Relaxed structures from a DFT study of interstitial H near the interface of pseudomorphic Al0.25Ga0.75N on GaN(0001)

They can include metastable forms and reference structures, such as a clean host or a free molecule. Learned potentials proposed many of the starting structures, and made any amorphous part.

A periodic cell (Al20Ga140HN160, charge -1), relaxed in r2SCAN:
321
Lattice="12.7344 0 0 0 11.0283 0 0 0 25.7721" pbc="T T T"
N -0.001 1.842 0.708
N 3.182 1.841 0.663
N 6.365 1.842 0.709
N 9.549 1.84 0.662
N 1.589 4.597 0.708
N 4.775 4.597 0.709
N 7.955 4.597 0.708
N 11.143 4.597 0.708
N -0.001 7.354 0.663
N 3.183 7.356 0.71
N 6.365 7.354 0.664
N 9.549 7.356 0.708
N 1.593 10.11 0.708
N 4.772 10.11 0.71
N 7.958 10.11 0.708
N 11.139 10.11 0.707
Ga 1.596 0.924 1.335
Ga 4.769 0.924 1.336
Ga 7.962 0.924 1.335
Ga 11.136 0.924 1.334
Ga 3.182 3.673 1.336
Ga 6.365 3.679 1.348
Ga 9.549 3.673 1.335
Ga 12.733 3.679 1.346
Ga 1.585 6.439 1.336
Ga 4.779 6.438 1.339
Ga 7.952 6.439 1.336
Ga 11.146 6.439 1.336
Ga 3.182 9.192 1.349
Ga 6.365 9.186 1.337
Ga 9.549 9.193 1.346
Ga 12.733 9.187 1.334
N 1.594 0.922 3.287
N 4.772 0.921 3.288
N 7.957 0.922 3.287
N 11.139 0.922 3.285
N -0.001 3.68 3.293
N 3.183 3.677 3.288
N 6.364 3.679 3.295
N 9.548 3.677 3.286
N 1.589 6.437 3.288
N 4.776 6.436 3.292
N 7.954 6.437 3.288
N 11.143 6.439 3.288
N 3.183 9.191 3.297
N 6.364 9.189 3.29
N 9.549 9.193 3.292
N 12.733 9.191 3.285
Ga -0.001 1.84 3.927
Ga 3.184 1.842 3.933
Ga 6.364 1.841 3.93
Ga 9.549 1.841 3.93
Ga 1.592 4.599 3.931
Ga 4.773 4.597 3.936
Ga 7.957 4.599 3.931
Ga 11.14 4.599 3.927
Ga 0 7.356 3.934
Ga 3.182 7.352 3.936
Ga 6.366 7.353 3.939
Ga 9.547 7.356 3.931
Ga 1.59 10.11 3.929
Ga 4.775 10.111 3.933
Ga 7.956 10.11 3.929
Ga 11.142 10.111 3.928
N 0.001 1.84 5.874
N 3.186 1.844 5.88
N 6.362 1.843 5.878
N 9.547 1.84 5.876
N 1.593 4.6 5.879
N 4.774 4.596 5.888
N 7.955 4.6 5.879
N 11.141 4.602 5.875
N 0.003 7.359 5.881
N 3.182 7.351 5.887
N 6.366 7.352 5.889
N 9.545 7.359 5.879
N 1.591 10.107 5.878
N 4.774 10.111 5.884
N 7.956 10.107 5.878
N 11.142 10.11 5.876
Ga 1.596 0.918 6.513
Ga 4.774 0.921 6.527
Ga 7.951 0.918 6.513
Ga 11.142 0.921 6.517
Ga -0.001 3.68 6.518
Ga 3.18 3.68 6.533
Ga 6.368 3.679 6.533
Ga 9.549 3.681 6.518
Ga 1.589 6.433 6.533
Ga 4.774 6.433 6.532
Ga 7.96 6.433 6.533
Ga 11.141 6.445 6.515
Ga 3.182 9.19 6.529
Ga 6.366 9.191 6.529
Ga 9.551 9.196 6.53
Ga 12.731 9.197 6.53
N 1.607 0.912 8.451
N 4.774 0.918 8.476
N 7.94 0.912 8.451
N 11.141 0.925 8.456
N 3.177 3.68 8.483
N 6.371 3.68 8.486
N 9.551 3.68 8.457
N 12.732 3.68 8.459
N 1.586 6.432 8.483
N 4.774 6.431 8.482
N 7.962 6.432 8.483
N 11.141 6.459 8.453
N 3.184 9.185 8.481
N 6.364 9.185 8.479
N 9.552 9.203 8.481
N 12.73 9.203 8.479
Ga 0.012 1.833 9.091
Ga 3.182 1.839 9.117
Ga 6.366 1.837 9.12
Ga 9.536 1.834 9.088
Ga 1.575 4.59 9.144
Ga 4.773 4.593 9.128
Ga 7.975 4.59 9.144
Ga 11.14 4.618 9.092
Ga 3.18 7.346 9.125
Ga 6.369 7.347 9.123
Ga 9.552 7.363 9.123
Ga 12.73 7.364 9.12
Ga 1.592 10.113 9.119
Ga 4.775 10.108 9.121
Ga 7.954 10.113 9.12
Ga 11.143 10.134 9.143
N 0.074 1.797 11.003
N 9.473 1.799 10.998
N 11.14 4.691 11.004
N 3.198 1.839 11.067
N 6.351 1.837 11.072
N 1.559 4.58 11.093
N 4.772 4.59 11.08
N 7.995 4.58 11.093
N 3.181 7.338 11.078
N 6.368 7.34 11.073
N 0.006 7.383 11.07
N 9.543 7.381 11.075
N 1.604 10.102 11.072
N 4.777 10.105 11.076
N 7.941 10.102 11.072
N 11.144 10.161 11.092
Ga 1.611 0.914 11.699
Ga 4.772 0.92 11.714
Ga 7.941 0.913 11.699
Ga 11.139 1.05 11.744
Ga 9.657 3.617 11.744
Ga 12.627 3.62 11.734
Ga 3.162 3.677 11.713
Ga 6.386 3.679 11.703
Ga 1.574 6.42 11.713
Ga 4.776 6.425 11.715
Ga 7.971 6.42 11.713
Ga 11.143 6.467 11.699
Ga 3.183 9.179 11.702
Ga 6.366 9.177 11.713
Ga 9.558 9.222 11.703
Ga 12.725 9.22 11.714
H 11.141 2.762 12.359
N 1.621 0.94 13.67
N 4.743 0.94 13.677
N 7.99 0.94 13.671
N 11.109 0.892 13.734
N 3.189 3.643 13.678
N 0.039 3.702 13.707
N 6.359 3.679 13.655
N 9.507 3.665 13.734
N 1.567 6.459 13.679
N 4.805 6.454 13.679
N 7.919 6.46 13.678
N 11.172 6.452 13.671
N 0.003 9.149 13.679
N 3.184 9.195 13.652
N 6.364 9.159 13.677
N 9.546 9.185 13.656
Al 3.179 1.842 14.274
Ga 6.37 1.843 14.286
Al 9.556 1.844 14.284
Ga 12.723 1.846 14.29
Ga 1.609 4.608 14.303
Ga 4.774 4.595 14.287
Ga 7.94 4.608 14.303
Ga 11.14 4.587 14.289
Al 0 7.349 14.273
Ga 9.548 7.348 14.284
Ga 3.183 7.359 14.287
Al 6.365 7.358 14.276
Ga 1.587 10.115 14.285
Ga 4.774 10.114 14.287
Ga 7.962 10.114 14.286
Ga 11.142 10.091 14.303
N 3.182 1.841 16.174
N 9.546 1.838 16.186
N 6.365 1.877 16.25
N 0 7.351 16.174
N 6.364 7.357 16.175
N 9.547 7.388 16.25
N 1.622 10.094 16.249
N 4.743 10.095 16.249
N 7.988 10.093 16.25
N 0.001 1.875 16.259
N 1.571 4.586 16.268
N 4.804 4.58 16.251
N 7.914 4.587 16.268
N 11.172 4.582 16.259
N 3.184 7.393 16.25
N 11.111 10.079 16.269
Ga 1.595 0.925 16.848
Ga 4.768 0.926 16.846
Ga 7.963 0.924 16.849
Ga 11.135 0.919 16.843
Al 0.001 3.68 16.841
Ga 9.545 3.675 16.843
Ga 4.779 6.439 16.848
Ga 11.146 6.438 16.848
Al 3.182 9.194 16.843
Ga 6.365 9.188 16.847
Al 9.547 9.188 16.849
Ga 3.185 3.672 16.853
Al 6.362 3.679 16.85
Ga 1.587 6.441 16.853
Ga 7.949 6.442 16.853
Ga 0.001 9.181 16.851
N -0.001 3.679 18.74
N 6.362 3.676 18.745
N 3.182 9.193 18.739
N 9.546 9.191 18.744
N 1.625 0.94 18.811
N 4.74 0.94 18.808
N 7.988 0.939 18.812
N 11.107 0.939 18.81
N 3.184 3.639 18.814
N 9.547 3.641 18.81
N 1.558 6.457 18.814
N 4.807 6.455 18.81
N 7.923 6.457 18.814
N 11.174 6.456 18.811
N 0.001 9.153 18.813
N 6.364 9.155 18.809
Al 3.182 1.839 19.41
Ga 6.364 1.845 19.41
Al 9.549 1.84 19.405
Ga 12.732 1.846 19.405
Ga 1.584 4.594 19.407
Ga 4.779 4.595 19.412
Ga 7.951 4.594 19.407
Ga 11.146 4.594 19.405
Ga 3.183 7.362 19.41
Al 6.365 7.355 19.41
Ga 9.549 7.36 19.411
Al 12.733 7.354 19.411
Ga 1.596 10.108 19.41
Ga 4.768 10.109 19.408
Ga 7.961 10.108 19.41
Ga 11.135 10.108 19.406
N 3.182 1.84 21.301
N 9.549 1.84 21.298
N 6.365 7.355 21.3
N 12.733 7.354 21.302
N 6.365 1.878 21.371
N 12.733 1.878 21.368
N 1.557 4.578 21.369
N 4.806 4.579 21.372
N 7.923 4.578 21.369
N 11.174 4.578 21.368
N 3.182 7.393 21.37
N 9.549 7.392 21.372
N 1.623 10.092 21.37
N 4.74 10.092 21.369
N 7.989 10.092 21.37
N 11.107 10.091 21.369
Ga 1.596 0.925 21.97
Ga 4.767 0.924 21.971
Ga 7.964 0.925 21.97
Ga 11.134 0.925 21.968
Ga 3.181 3.671 21.97
Al 6.365 3.678 21.972
Ga 9.549 3.671 21.968
Al 12.732 3.678 21.97
Ga 1.584 6.439 21.97
Ga 4.78 6.439 21.972
Ga 7.95 6.439 21.97
Ga 11.147 6.438 21.97
Al 3.182 9.193 21.972
Ga 6.365 9.185 21.971
Al 9.549 9.192 21.971
Ga 12.732 9.185 21.97
N 1.625 0.941 23.927
N 4.739 0.941 23.928
N 7.992 0.941 23.927
N 11.106 0.941 23.926
N 3.182 3.638 23.928
N 9.549 3.638 23.926
N 6.365 3.678 23.865
N 12.733 3.678 23.863
N 1.556 6.455 23.928
N 4.809 6.456 23.928
N 7.922 6.455 23.928
N 11.176 6.455 23.928
N 3.182 9.192 23.865
N 6.365 9.152 23.928
N 9.549 9.192 23.864
N 12.733 9.152 23.927
Al 3.182 1.84 24.539
Ga 6.365 1.845 24.53
Al 9.549 1.84 24.537
Ga 12.733 1.845 24.528
Ga 1.586 4.595 24.529
Ga 4.777 4.595 24.53
Ga 7.953 4.595 24.529
Ga 11.144 4.595 24.529
Ga 3.182 7.359 24.531
Al 6.365 7.354 24.54
Ga 9.549 7.358 24.529
Al 12.733 7.354 24.538
Ga 1.594 10.109 24.529
Ga 4.77 10.109 24.531
Ga 7.961 10.109 24.529
Ga 11.137 10.109 24.528

A periodic cell (Al20Ga140HN160, net moment 1 μB), relaxed in r2SCAN:
321
Lattice="12.7344 0 0 0 11.0283 0 0 0 25.7721" pbc="T T T"
N 0 1.841 0.711
N 3.184 1.838 0.663
N 6.366 1.84 0.709
N 9.55 1.84 0.665
N 1.589 4.595 0.713
N 4.776 4.595 0.708
N 7.957 4.595 0.713
N 11.144 4.596 0.713
N -0.001 7.352 0.667
N 3.183 7.355 0.711
N 6.367 7.353 0.665
N 9.551 7.354 0.713
N 1.593 10.109 0.711
N 4.773 10.11 0.708
N 7.96 10.109 0.711
N 11.14 10.108 0.713
Ga 1.597 0.923 1.331
Ga 4.769 0.923 1.333
Ga 7.962 0.923 1.331
Ga 11.137 0.923 1.33
Ga 3.184 3.67 1.331
Ga 6.365 3.676 1.343
Ga 9.551 3.671 1.335
Ga 12.733 3.677 1.347
Ga 1.586 6.438 1.335
Ga 4.78 6.436 1.331
Ga 7.953 6.438 1.335
Ga 11.147 6.437 1.337
Ga 0 9.184 1.335
Ga 3.184 9.192 1.343
Ga 6.365 9.186 1.331
Ga 9.549 9.19 1.346
N 1.595 0.922 3.285
N 4.773 0.921 3.288
N 7.958 0.922 3.285
N 11.14 0.921 3.283
N 3.185 3.673 3.285
N 6.364 3.675 3.293
N 9.552 3.675 3.292
N 12.732 3.677 3.299
N 1.589 6.437 3.292
N 4.777 6.433 3.285
N 7.957 6.437 3.292
N 11.144 6.435 3.296
N 0.001 9.187 3.292
N 3.185 9.192 3.293
N 6.364 9.19 3.285
N 9.549 9.189 3.299
Ga 0 1.834 3.918
Ga 3.184 1.839 3.927
Ga 6.365 1.838 3.924
Ga 9.549 1.835 3.921
Ga 1.596 4.594 3.916
Ga 4.774 4.596 3.923
Ga 7.955 4.594 3.916
Ga 11.141 4.597 3.928
Ga -0.001 7.352 3.931
Ga 3.186 7.354 3.918
Ga 6.363 7.355 3.922
Ga 9.55 7.351 3.928
Ga 1.595 10.112 3.919
Ga 4.776 10.112 3.924
Ga 7.953 10.112 3.918
Ga 11.143 10.113 3.915
N 0.001 1.832 5.873
N 3.185 1.839 5.882
N 6.364 1.839 5.88
N 9.548 1.832 5.875
N 1.598 4.593 5.87
N 4.774 4.597 5.879
N 7.952 4.592 5.87
N 11.141 4.597 5.897
N 3.188 7.356 5.873
N 6.361 7.356 5.875
N 9.551 7.352 5.897
N 12.732 7.352 5.899
N 1.597 10.113 5.874
N 4.775 10.111 5.881
N 7.951 10.113 5.873
N 11.142 10.116 5.87
Ga 1.595 0.92 6.514
Ga 4.775 0.919 6.518
Ga 7.953 0.92 6.514
Ga 11.142 0.923 6.513
Ga 0.014 3.667 6.494
Ga 3.188 3.675 6.516
Ga 6.361 3.674 6.515
Ga 9.536 3.667 6.494
Ga 1.607 6.427 6.494
Ga 4.774 6.433 6.514
Ga 7.943 6.427 6.494
Ga 11.142 6.434 6.523
Ga 0.002 9.208 6.494
Ga 3.185 9.191 6.515
Ga 6.364 9.192 6.515
Ga 9.547 9.208 6.494
N 9.527 3.658 8.449
N 1.619 6.423 8.45
N 7.931 6.423 8.449
N 0.005 9.221 8.45
N 1.599 0.921 8.472
N 4.775 0.919 8.474
N 7.951 0.921 8.471
N 11.142 0.923 8.472
N 0.023 3.658 8.452
N 3.186 3.676 8.473
N 6.363 3.676 8.475
N 4.775 6.431 8.471
N 3.184 9.189 8.476
N 6.365 9.19 8.473
N 9.544 9.221 8.452
N 11.142 6.434 8.552
Ga 11.141 4.506 9.022
Ga 0.078 7.398 9.021
Ga 9.472 7.397 9.023
Ga 0.008 1.824 9.112
Ga 3.188 1.84 9.111
Ga 6.362 1.839 9.113
Ga 9.542 1.825 9.109
Ga 1.601 4.592 9.107
Ga 4.774 4.596 9.113
Ga 7.951 4.592 9.107
Ga 3.197 7.353 9.113
Ga 6.353 7.354 9.11
Ga 1.603 10.121 9.113
Ga 4.776 10.112 9.113
Ga 7.945 10.121 9.112
Ga 11.143 10.118 9.107
N 11.139 4.551 11.012
Ga 11.143 6.435 11.003
N 0.039 7.376 11.009
N 9.51 7.373 11.013
N -0.001 1.836 11.071
N 3.183 1.84 11.066
N 6.366 1.837 11.071
N 9.549 1.839 11.065
N 1.59 4.599 11.067
N 4.772 4.598 11.071
N 7.963 4.599 11.067
N 3.181 7.349 11.072
N 6.367 7.352 11.066
N 1.587 10.111 11.071
N 4.776 10.111 11.071
N 7.956 10.111 11.071
N 11.144 10.109 11.067
Ga 1.595 0.921 11.712
Ga 4.773 0.92 11.712
Ga 7.956 0.921 11.712
Ga 11.14 0.922 11.711
Ga 0.008 3.674 11.701
Ga 3.185 3.674 11.711
Ga 6.363 3.675 11.7
Ga 9.541 3.672 11.711
Ga 1.596 6.428 11.714
Ga 4.776 6.434 11.712
Ga 7.949 6.429 11.712
Ga 3.184 9.191 11.701
Ga 6.365 9.189 11.712
Ga 9.551 9.2 11.701
Ga 12.732 9.198 11.714
H 11.113 6.418 12.913
N 6.369 3.679 13.649
N 12.729 3.679 13.649
N 3.183 9.191 13.649
N 9.55 9.185 13.649
N 1.623 0.938 13.672
N 4.744 0.939 13.673
N 7.989 0.938 13.672
N 11.111 0.934 13.674
N 3.18 3.643 13.673
N 9.553 3.641 13.673
N 1.555 6.454 13.674
N 4.805 6.45 13.672
N 7.93 6.453 13.673
N 0 9.15 13.674
N 6.367 9.154 13.674
N 11.168 6.449 13.922
Ga 0.002 1.832 14.294
Al 3.184 1.84 14.279
Ga 6.365 1.84 14.292
Al 9.547 1.831 14.28
Ga 1.591 4.595 14.298
Ga 4.775 4.595 14.292
Ga 7.957 4.594 14.299
Al 0.049 7.381 14.34
Ga 3.189 7.355 14.293
Al 6.36 7.354 14.28
Ga 1.597 10.114 14.293
Ga 4.775 10.112 14.292
Ga 7.954 10.115 14.293
Ga 11.142 10.108 14.299
Ga 11.141 4.529 14.358
Ga 9.492 7.385 14.358
N 3.183 1.84 16.172
N 9.55 1.839 16.173
N 0 1.875 16.249
N 6.366 1.875 16.247
N 4.806 4.578 16.248
N 0.009 7.359 16.212
N 3.183 7.388 16.249
N 6.367 7.352 16.173
N 1.622 10.093 16.249
N 4.744 10.092 16.247
N 7.99 10.092 16.249
N 1.558 4.578 16.253
N 7.928 4.579 16.253
N 11.173 4.566 16.29
N 9.54 7.395 16.29
N 11.11 10.091 16.254
Ga 1.6 0.924 16.856
Ga 4.769 0.923 16.853
Ga 7.962 0.924 16.856
Ga 11.135 0.925 16.858
Al 0.006 3.67 16.87
Ga 3.184 3.669 16.855
Al 6.365 3.676 16.851
Ga 9.541 3.662 16.875
Ga 1.595 6.434 16.873
Ga 4.781 6.437 16.855
Ga 7.941 6.434 16.875
Ga 11.149 6.438 16.876
Ga 0.002 9.195 16.874
Al 3.184 9.191 16.851
Ga 6.366 9.184 16.855
Al 9.547 9.2 16.87
N 6.366 3.677 18.74
N 3.183 9.191 18.74
N 1.625 0.939 18.81
N 4.742 0.939 18.808
N 7.991 0.939 18.81
N 11.109 0.94 18.812
N 3.184 3.639 18.81
N 9.547 3.637 18.823
N 0.003 3.675 18.754
N 1.561 6.451 18.822
N 4.808 6.453 18.81
N 7.922 6.451 18.823
N 11.175 6.453 18.824
N 0 9.156 18.822
N 6.367 9.152 18.81
N 9.55 9.195 18.754
Ga 0.001 1.843 19.422
Al 3.184 1.839 19.414
Ga 6.366 1.846 19.416
Al 9.549 1.836 19.421
Ga 1.589 4.591 19.425
Ga 4.781 4.593 19.416
Ga 7.949 4.59 19.425
Ga 11.148 4.59 19.424
Al 0.001 7.354 19.422
Ga 3.186 7.361 19.42
Al 6.364 7.354 19.419
Ga 9.548 7.361 19.424
Ga 1.6 10.108 19.421
Ga 4.769 10.107 19.415
Ga 7.961 10.109 19.421
Ga 11.136 10.11 19.426
N 3.183 1.839 21.301
N 9.55 1.838 21.306
N 0 7.353 21.307
N 6.366 7.354 21.305
N 0 1.876 21.376
N 6.367 1.877 21.371
N 1.559 4.576 21.377
N 4.808 4.577 21.372
N 7.925 4.576 21.377
N 11.175 4.576 21.377
N 3.184 7.392 21.374
N 9.55 7.391 21.377
N 1.625 10.091 21.374
N 4.742 10.091 21.37
N 7.99 10.092 21.375
N 11.109 10.092 21.378
Ga 1.599 0.924 21.978
Ga 4.768 0.923 21.974
Ga 7.964 0.924 21.978
Ga 11.135 0.924 21.981
Al 0 3.676 21.98
Ga 3.184 3.669 21.977
Al 6.366 3.676 21.978
Ga 9.55 3.669 21.979
Ga 1.586 6.438 21.979
Ga 4.781 6.438 21.978
Ga 7.951 6.438 21.979
Ga 11.149 6.438 21.979
Ga 0 9.184 21.979
Al 3.184 9.191 21.978
Ga 6.365 9.184 21.977
Al 9.549 9.191 21.98
N 1.627 0.94 23.931
N 4.74 0.94 23.928
N 7.993 0.94 23.931
N 11.107 0.94 23.934
N 3.183 3.636 23.93
N 9.55 3.637 23.932
N -0.001 3.677 23.869
N 6.366 3.677 23.867
N 1.556 6.454 23.932
N 4.81 6.454 23.931
N 7.923 6.454 23.932
N 11.177 6.454 23.933
N 0 9.15 23.932
N 3.183 9.191 23.867
N 6.366 9.151 23.93
N 9.55 9.191 23.869
Ga 0 1.844 24.533
Al 3.184 1.839 24.54
Ga 6.366 1.843 24.531
Al 9.55 1.839 24.542
Ga 1.588 4.594 24.533
Ga 4.779 4.594 24.531
Ga 7.954 4.594 24.533
Ga 11.146 4.594 24.534
Al -0.001 7.353 24.543
Ga 3.183 7.357 24.532
Al 6.367 7.353 24.541
Ga 9.55 7.357 24.534
Ga 1.595 10.108 24.532
Ga 4.771 10.108 24.531
Ga 7.962 10.108 24.532
Ga 11.138 10.107 24.534

A periodic cell (Al20Ga140HN160, charge +1), relaxed in HSE06:
321
Lattice="12.7344 0 0 0 11.0283 0 0 0 25.7721" pbc="T T T"
N -0.001 1.842 0.718
N 3.182 1.839 0.673
N 6.366 1.841 0.712
N 9.55 1.839 0.673
N 1.588 4.594 0.718
N 4.776 4.595 0.715
N 7.957 4.595 0.715
N 11.144 4.594 0.718
N -0.001 7.351 0.673
N 3.182 7.355 0.715
N 6.366 7.354 0.668
N 9.55 7.355 0.715
N 1.593 10.11 0.715
N 4.773 10.108 0.712
N 7.959 10.108 0.712
N 11.139 10.11 0.715
Ga 1.595 0.923 1.334
Ga 4.771 0.921 1.33
Ga 7.961 0.921 1.33
Ga 11.137 0.923 1.334
Ga -0.001 3.677 1.349
Ga 3.182 3.672 1.334
Ga 6.366 3.676 1.343
Ga 9.55 3.672 1.334
Ga 1.587 6.436 1.334
Ga 4.78 6.437 1.33
Ga 7.952 6.437 1.33
Ga 11.145 6.436 1.334
Ga -0.001 9.186 1.329
Ga 3.184 9.191 1.343
Ga 6.366 9.185 1.332
Ga 9.549 9.191 1.343
N 1.59 0.921 3.297
N 4.774 0.919 3.289
N 7.958 0.919 3.289
N 11.142 0.921 3.297
N -0.001 3.677 3.31
N 3.181 3.676 3.297
N 6.366 3.675 3.297
N 9.551 3.676 3.297
N 1.59 6.433 3.297
N 4.778 6.436 3.289
N 7.954 6.436 3.289
N 11.142 6.433 3.297
N -0.001 9.189 3.287
N 3.184 9.191 3.297
N 6.366 9.189 3.291
N 9.548 9.191 3.297
Ga -0.001 1.839 3.928
Ga 3.187 1.837 3.918
Ga 6.366 1.838 3.921
Ga 9.546 1.837 3.918
Ga 1.591 4.596 3.928
Ga 4.777 4.599 3.917
Ga 7.955 4.599 3.917
Ga 11.141 4.596 3.928
Ga -0.001 7.356 3.918
Ga 3.187 7.353 3.917
Ga 6.366 7.354 3.926
Ga 9.545 7.353 3.917
Ga 1.591 10.107 3.917
Ga 4.777 10.11 3.922
Ga 7.956 10.11 3.922
Ga 11.142 10.107 3.917
N -0.001 1.841 5.904
N 3.189 1.835 5.876
N 6.366 1.839 5.882
N 9.543 1.835 5.876
N 1.589 4.595 5.904
N 4.779 4.599 5.876
N 7.953 4.599 5.876
N 11.144 4.595 5.904
N -0.001 7.359 5.876
N 3.189 7.355 5.877
N 6.366 7.354 5.885
N 9.543 7.355 5.877
N 1.592 10.104 5.877
N 4.777 10.11 5.882
N 7.956 10.11 5.882
N 11.14 10.104 5.877
Ga 1.605 0.909 6.493
Ga 4.78 0.917 6.514
Ga 7.952 0.917 6.514
Ga 11.127 0.909 6.493
Ga -0.001 3.677 6.523
Ga 3.199 3.67 6.493
Ga 6.366 3.676 6.511
Ga 9.533 3.67 6.493
Ga 4.777 6.434 6.513
Ga 7.955 6.434 6.513
Ga 1.594 6.451 6.493
Ga 11.138 6.451 6.493
Ga -0.001 9.195 6.511
Ga 3.188 9.191 6.511
Ga 6.366 9.191 6.516
Ga 9.544 9.191 6.511
N 1.614 0.9 8.452
N 4.778 0.919 8.474
N 7.954 0.919 8.474
N 11.118 0.9 8.452
N 3.21 3.667 8.451
N 6.366 3.674 8.474
N 9.522 3.667 8.451
N 4.775 6.432 8.475
N 7.957 6.432 8.475
N 1.597 6.464 8.452
N 11.135 6.464 8.452
N -0.001 9.195 8.473
N 3.19 9.192 8.474
N 6.366 9.19 8.475
N 9.542 9.192 8.474
N -0.001 3.677 8.572
Ga -0.001 1.741 9.023
Ga 1.676 4.645 9.023
Ga 11.057 4.645 9.023
Ga 3.192 1.834 9.104
Ga 6.366 1.837 9.111
Ga 9.541 1.834 9.104
Ga 4.788 4.598 9.111
Ga 7.944 4.598 9.111
Ga -0.001 7.361 9.103
Ga 3.196 7.363 9.111
Ga 6.366 7.355 9.109
Ga 9.536 7.363 9.111
Ga 1.599 10.096 9.11
Ga 4.78 10.112 9.112
Ga 7.952 10.112 9.112
Ga 11.133 10.096 9.11
N -0.001 1.797 11.015
Ga -0.001 3.677 10.962
N 1.627 4.617 11.014
N 11.106 4.617 11.014
N 3.179 1.841 11.06
N 6.366 1.837 11.07
N 9.554 1.841 11.06
N 4.77 4.596 11.07
N 7.963 4.596 11.07
N -0.001 7.35 11.06
N 3.181 7.349 11.069
N 9.552 7.349 11.069
N 6.366 7.352 11.065
N 1.588 10.112 11.069
N 4.776 10.112 11.07
N 7.956 10.112 11.07
N 11.144 10.112 11.069
Ga 1.601 0.918 11.712
Ga 4.775 0.92 11.711
Ga 7.957 0.92 11.711
Ga 11.131 0.918 11.712
Ga 3.189 3.668 11.712
Ga 6.366 3.676 11.7
Ga 9.543 3.668 11.712
Ga 1.587 6.444 11.712
Ga 4.778 6.436 11.711
Ga 7.955 6.435 11.711
Ga 11.145 6.444 11.712
Ga -0.001 9.19 11.711
Ga 3.185 9.191 11.7
Ga 6.366 9.189 11.711
Ga 9.547 9.191 11.7
H 12.732 3.672 12.891
N 6.366 3.675 13.646
N 3.183 9.192 13.645
N 9.549 9.192 13.645
N 1.615 0.938 13.67
N 4.741 0.94 13.67
N 7.992 0.94 13.67
N 11.117 0.938 13.67
N 3.178 3.645 13.67
N 9.555 3.645 13.67
N 1.561 6.446 13.67
N 11.171 6.446 13.67
N 4.804 6.451 13.671
N 7.928 6.451 13.671
N -0.001 9.152 13.67
N 6.366 9.158 13.67
N -0.001 3.676 13.894
Al 3.182 1.839 14.284
Ga 6.366 1.84 14.293
Al 9.551 1.839 14.284
Ga 4.783 4.596 14.294
Ga 7.949 4.596 14.294
Al -0.001 7.351 14.285
Ga 3.189 7.36 14.294
Al 6.366 7.355 14.278
Ga 9.544 7.36 14.294
Ga 1.595 10.101 14.295
Ga 4.774 10.111 14.293
Ga 7.958 10.111 14.293
Ga 11.137 10.101 14.295
Ga -0.001 1.777 14.356
Ga 1.643 4.626 14.355
Ga 11.089 4.626 14.355
N 3.18 1.84 16.175
N 9.553 1.84 16.175
N 6.366 1.874 16.246
N 4.805 4.577 16.247
N 7.928 4.577 16.247
N -0.001 7.35 16.176
N 3.182 7.388 16.247
N 6.366 7.353 16.17
N 9.55 7.388 16.247
N 1.622 10.092 16.247
N 4.744 10.093 16.245
N 7.989 10.093 16.245
N 11.111 10.092 16.247
N -0.001 1.862 16.285
N 1.57 4.584 16.285
N 11.162 4.584 16.285
Ga 1.606 0.917 16.875
Ga 4.768 0.923 16.856
Ga 7.964 0.923 16.856
Ga 11.126 0.917 16.875
Al -0.001 3.677 16.873
Ga 3.192 3.665 16.875
Al 6.366 3.676 16.852
Ga 9.54 3.665 16.875
Ga 1.586 6.448 16.875
Ga 4.783 6.438 16.856
Ga 7.95 6.438 16.856
Ga 11.147 6.448 16.875
Ga -0.001 9.183 16.859
Al 3.185 9.191 16.852
Ga 6.366 9.182 16.854
Al 9.548 9.191 16.852
N 6.366 3.677 18.741
N 3.183 9.191 18.741
N 9.549 9.191 18.741
N 1.626 0.936 18.822
N 4.742 0.938 18.809
N 7.99 0.939 18.809
N 11.106 0.936 18.822
N 3.185 3.638 18.822
N 9.547 3.638 18.822
N -0.001 3.676 18.756
N 1.558 6.456 18.822
N 4.807 6.452 18.809
N 7.926 6.452 18.809
N 11.174 6.456 18.822
N -0.001 9.154 18.812
N 6.366 9.153 18.808
Ga -0.001 1.844 19.426
Al 3.186 1.837 19.425
Ga 6.366 1.847 19.418
Al 9.547 1.837 19.425
Ga 1.586 4.593 19.425
Ga 4.784 4.593 19.422
Ga 7.948 4.593 19.422
Ga 11.147 4.593 19.425
Al -0.001 7.356 19.426
Ga 3.186 7.362 19.422
Al 6.366 7.353 19.415
Ga 9.547 7.362 19.422
Ga 1.599 10.103 19.424
Ga 4.768 10.106 19.417
Ga 7.964 10.106 19.417
Ga 11.133 10.103 19.424
N 3.184 1.838 21.309
N 9.549 1.838 21.309
N -0.001 7.354 21.311
N 6.366 7.353 21.302
N -0.001 1.875 21.379
N 6.366 1.876 21.373
N 1.559 4.577 21.378
N 4.808 4.578 21.376
N 7.925 4.577 21.376
N 11.173 4.577 21.378
N 3.184 7.39 21.376
N 9.549 7.39 21.376
N 1.623 10.09 21.377
N 4.742 10.091 21.372
N 7.99 10.091 21.372
N 11.109 10.09 21.377
Ga 1.599 0.923 21.981
Ga 4.768 0.923 21.979
Ga 7.965 0.923 21.979
Ga 11.134 0.923 21.981
Al -0.001 3.677 21.982
Ga 3.183 3.668 21.98
Al 6.366 3.676 21.98
Ga 9.549 3.668 21.98
Ga 1.584 6.439 21.981
Ga 4.783 6.439 21.978
Ga 7.949 6.439 21.978
Ga 11.148 6.439 21.981
Ga -0.001 9.182 21.982
Al 3.184 9.191 21.98
Ga 6.366 9.182 21.975
Al 9.549 9.191 21.98
N 1.625 0.94 23.936
N 4.74 0.939 23.933
N 7.992 0.939 23.934
N 11.107 0.94 23.936
N 3.182 3.637 23.936
N 9.55 3.637 23.936
N -0.001 3.677 23.874
N 6.366 3.677 23.872
N 1.557 6.453 23.936
N 4.809 6.454 23.933
N 7.924 6.453 23.933
N 11.176 6.453 23.936
N -0.001 9.151 23.937
N 3.183 9.191 23.872
N 6.366 9.151 23.93
N 9.549 9.191 23.872
Ga -0.001 1.844 24.535
Al 3.183 1.839 24.544
Ga 6.366 1.843 24.532
Al 9.55 1.839 24.544
Ga 1.586 4.593 24.535
Ga 4.779 4.593 24.533
Ga 7.954 4.593 24.533
Ga 11.146 4.593 24.535
Al -0.001 7.352 24.544
Ga 3.183 7.358 24.533
Al 6.366 7.353 24.541
Ga 9.55 7.358 24.533
Ga 1.596 10.108 24.533
Ga 4.771 10.107 24.531
Ga 7.962 10.107 24.531
Ga 11.136 10.108 24.533
